Relaxed structures: Li2Ga2Se3Te

In Li2Ga2Se3Te, every Ga atom was replaced by Al, Sc or In. Each began in the structure of Li2Ga2Se3Te, and the atoms and the lattice relaxed within its symmetry.

Li2Ga2Se3Te (C2), relaxed in LDA (GPAW):
{"group": "C2", "cell": {"a": 12.339, "b": 5.816, "c": 5.958, "beta": 117.47}, "sites": [["Ga", "4c", 0.1261, 0.472, 0.3831], ["Li", "4c", 0.1381, 0.0009, 0.8698], ["Se", "2b", 0, 0.2361, 0.5], ["Se", "4c", 0.2494, 0.7252, 0.7283], ["Te", "2a", 0, 0.7304, 0]]}

Li2Al2Se3Te (C2), relaxed in LDA (GPAW):
{"group": "C2", "cell": {"a": 12.259, "b": 5.835, "c": 5.967, "beta": 117.56}, "sites": [["Al", "4c", 0.1277, 0.471, 0.3869], ["Li", "4c", 0.1373, 0.0011, 0.8704], ["Se", "2b", 0, 0.2413, 0.5], ["Se", "4c", 0.2493, 0.7257, 0.7246], ["Te", "2a", 0, 0.7259, 0]]}

Li2Sc2Se3Te (C2), relaxed in PBEsol (our DFT code):
{"group": "C2", "cell": {"a": 13.315, "b": 6.08, "c": 6.074, "beta": 117.13}, "sites": [["Li", "4c", 0.134, 0.9977, 0.867], ["Sc", "4c", 0.1299, 0.468, 0.3928], ["Se", "2b", 0, 0.2324, 0.5], ["Se", "4c", 0.25, 0.7307, 0.7431], ["Te", "2a", 0, 0.7376, 0]]}

Li2Sc2Se3Te (C2), relaxed in LDA (GPAW):
{"group": "C2", "cell": {"a": 13.172, "b": 5.999, "c": 5.983, "beta": 117.02}, "sites": [["Li", "4c", 0.134, 0.9977, 0.867], ["Sc", "4c", 0.1299, 0.4681, 0.3927], ["Se", "2b", 0, 0.231, 0.5], ["Se", "4c", 0.25, 0.7307, 0.7448], ["Te", "2a", 0, 0.7389, 0]]}

Li2In2Se3Te (C2), relaxed in LDA (GPAW):
{"group": "C2", "cell": {"a": 13.122, "b": 5.905, "c": 6.046, "beta": 116.42}, "sites": [["In", "4c", 0.1255, 0.472, 0.3813], ["Li", "4c", 0.1367, 0.9992, 0.8667], ["Se", "2b", 0, 0.2132, 0.5], ["Se", "4c", 0.2495, 0.7253, 0.7515], ["Te", "2a", 0, 0.7565, 0]]}

Li2In2Se3Te (C2), held on the lattice of Li2Ga2Se3Te, relaxed in r2SCAN (our DFT code):
{"group": "C2", "cell": {"a": 12.487, "b": 5.941, "c": 6.063, "beta": 117.64}, "sites": [["In", "4c", 0.125, 0.4714, 0.3805], ["Li", "4c", 0.1389, 0.0012, 0.8695], ["Se", "2b", 0, 0.2049, 0.5], ["Se", "4c", 0.2483, 0.7253, 0.7563], ["Te", "2a", 0, 0.7621, 0]]}

Li2In2Se3Te (C2), held on the lattice of Li2Ga2Se3Te, relaxed in PBEsol (our DFT code):
{"group": "C2", "cell": {"a": 12.412, "b": 5.891, "c": 6.035, "beta": 117.59}, "sites": [["In", "4c", 0.1238, 0.4713, 0.3777], ["Li", "4c", 0.1405, 0.0021, 0.8694], ["Se", "2b", 0, 0.2008, 0.5], ["Se", "4c", 0.2479, 0.7236, 0.7568], ["Te", "2a", 0, 0.768, 0]]}

Li2In2Se3Te (C2), held on the lattice of Li2Ga2Se3Te, relaxed in LDA (GPAW):
{"group": "C2", "cell": {"a": 12.339, "b": 5.816, "c": 5.959, "beta": 117.47}, "sites": [["In", "4c", 0.1237, 0.4715, 0.3774], ["Li", "4c", 0.14, 0.0015, 0.8694], ["Se", "2b", 0, 0.2003, 0.5], ["Se", "4c", 0.248, 0.7238, 0.7576], ["Te", "2a", 0, 0.7689, 0]]}
